Zr6Sc2Si (Immm)

Zr6Sc2Si was modelled from Hf8Si (I4/mmm; itself a constructed crystal) by replacing Hf by Sc, then replacing 75% of the Sc by Zr in an ordered pattern.

Method
r2SCAN: meta-GGA DFT (our DFT code), gave the structure
HSE06: hybrid DFT (our DFT code), relaxed for itself
PBEsol: plane-wave DFT (our DFT code), relaxed for itself

Computing times, on virtual CPUs of a shared AMD EPYC server
Method | k-points | One run
r2SCAN (our DFT code) | 9×9×9 | 2.4 min on 1 CPU
r2SCAN (VASP) | 9×9×9 | not given
PBEsol (our DFT code) | 9×9×9 | 98 s on 1 CPU
MS-B86bl (VASP) | 9×9×9 | not given
r2SCAN (our DFT code, second run) | 9×9×9 | 76 s on 2 CPUs
HSE06 (our DFT code) | 9×9×9 | 43 s on 16 CPUs
One run is the wall time to compute the 9-atom cell from scratch, at fixed geometry with those k-points, plus any analysis of its bands, orbitals and charges, which differs between methods.

HSE06 tends to make a metal's bands too wide and its moments too large, so a GGA is often nearer to measurement. The density of states is a broadened average over interpolated bands, and can be 20% or more from the value at the Fermi level itself.

Properties
Property | r2SCAN | HSE06 | PBEsol
Formation energy (eV/atom) | −0.145 | −0.124 | −0.172
Volume per atom (Å³) | 21.92 | 21.93 | 21.05
Density of states within 0.4 eV of E_F (states/eV per atom) | 1.08 | 0.80 | 1.18

It has no band gap in r2SCAN, and the states at the Fermi level are mainly Zr d and Sc d. It has none in HSE06 either.

Stability
At 0 K, the machine-learned potential MACE-MPA-0 finds no imaginary vibration in a supercell of 72 atoms. Its r2SCAN energy of mixing from Sc8Si and Zr8Si in the I4/mmm structure is −5 meV/atom.

Structure
The crystal is orthorhombic (Immm). Its primitive cell in JSON:
{"lattice_angstrom": [[-4.7977, 4.8495, 2.1196], [4.7977, -4.8495, 2.1196], [4.7977, 4.8495, -2.1196]], "species": ["Si", "Zr", "Zr", "Zr", "Zr", "Zr", "Zr", "Sc", "Sc"], "fractional": [[0.0, 0.0, 0.0], [0.3419, 0.3419, 0.6839], [0.6581, 0.6581, 0.3161], [0.3419, 0.6581, 0.0], [0.6581, 0.3419, 0.0], [0.322, 0.0, 0.322], [0.678, 0.0, 0.678], [0.0, 0.3275, 0.3275], [0.0, 0.6725, 0.6725]]}